Relaxed structures: Pm-3m ScPt(111) on Fm-3m Rb2O(111)

1 cell of ScPt(111) on 1 of Rb2O(111), with [01-1] along [10-1]; the film is strained by +2.2% and +2.2% in the plane and −1.5% along its normal. The learned potential PET-MAD placed the film on the substrate, for up to three pairs of terminations. DFT then relaxed up to 6 Å on each side of the interface, with the rest of the substrate held and the rest of the film rigid, and the same atoms of each slab alone.

The interface (5 O, 7 Pt, 10 Rb and 7 Sc atoms), relaxed in r2SCAN+rVV10:
29
Lattice="4.7417 0 0 -2.3708 4.1064 0 0 0 44.8" pbc="T T F"
Rb 2.376 1.365 7.133
O -0.007 2.737 8.303
Rb -2.368 4.105 9.25
Rb 0 2.737 11.215
O 0 0 12.197
Rb 2.371 1.369 13.165
Rb 0 0 15.101
O 2.371 1.369 16.069
Rb 0 2.738 17.036
Rb 2.371 1.369 18.972
O 0 2.738 19.94
Rb -2.362 4.103 20.816
Rb 0.024 2.728 22.816
O -2.342 4.095 23.994
Rb 2.397 1.359 24.302
Sc -2.342 4.096 26
Pt 0.026 2.729 26.976
Sc 2.378 1.372 27.879
Pt 4.727 0.017 28.798
Sc -0.029 2.763 29.71
Pt 2.356 1.386 30.586
Sc 4.659 0.057 31.556
Pt -0.083 2.794 32.489
Sc 2.288 1.421 33.403
Pt 4.656 0.049 34.412
Sc -0.083 2.787 35.241
Pt 2.287 1.416 36.097
Sc 4.659 0.05 37.234
Pt -0.083 2.789 37.699

The strained slab of Pm-3m ScPt(111) alone (7 Pt and 7 Sc atoms), relaxed in r2SCAN+rVV10:
14
Lattice="4.7417 0 0 -2.3708 4.1064 0 0 0 25.6" pbc="T T F"
Sc -2.311 4.077 6.996
Pt 0.055 2.711 7.897
Sc 2.417 1.348 8.715
Pt -2.341 4.094 9.609
Sc 0.031 2.726 10.591
Pt 2.432 1.341 11.474
Sc 0.012 0 12.43
Pt 0.012 2.737 13.363
Sc 2.383 1.365 14.276
Pt -2.362 4.099 15.285
Sc 0.012 2.73 16.114
Pt 2.382 1.359 16.97
Sc -2.358 4.099 18.107
Pt 0.012 2.732 18.572

The interface (5 O, 7 Pt, 10 Rb and 7 Sc atoms), relaxed in r2SCAN+rVV10:
29
Lattice="4.7417 0 0 -2.3708 4.1064 0 0 0 44.8" pbc="T T F"
Rb 2.376 1.365 7.106
O -0.007 2.737 8.275
Rb -2.368 4.105 9.223
Rb 0 2.737 11.188
O 0 0 12.169
Rb 2.371 1.369 13.137
Rb 0 0 15.073
O 2.371 1.369 16.041
Rb 0 2.738 17.009
Rb 2.371 1.369 18.945
O 0 2.738 19.913
Rb 2.37 4.104 20.836
Rb -0.005 2.733 22.847
O 2.365 4.101 23.996
Rb 2.365 1.363 24.278
Sc 2.365 4.1 26.03
Pt -0.006 2.731 26.214
Pt 2.371 1.356 27.719
Sc 0.002 2.724 28.635
Pt -2.357 4.086 29.538
Sc 2.366 1.359 30.402
Pt -0.016 2.733 31.34
Sc 2.355 4.102 32.273
Pt 2.354 1.363 33.227
Sc -0.014 2.731 34.099
Pt 2.354 4.098 35.044
Sc 2.357 1.362 35.986
Pt -0.018 2.729 36.803
Sc 2.356 4.102 37.674

The strained slab of Pm-3m ScPt(111) alone (7 Pt and 7 Sc atoms), relaxed in r2SCAN+rVV10:
14
Lattice="4.7417 0 0 -2.3708 4.1064 0 0 0 25.6" pbc="T T F"
Pt -0.018 2.727 7.048
Sc 2.362 4.091 7.531
Pt 2.364 1.353 8.593
Sc -0.003 2.72 9.496
Pt 2.383 4.079 10.376
Sc 2.369 1.353 11.29
Pt -0.004 2.725 12.239
Sc 2.366 4.094 13.172
Pt 2.366 1.355 14.126
Sc -0.003 2.723 14.998
Pt 2.366 4.09 15.943
Sc 2.368 1.354 16.885
Pt -0.007 2.721 17.702
Sc 2.367 4.094 18.573
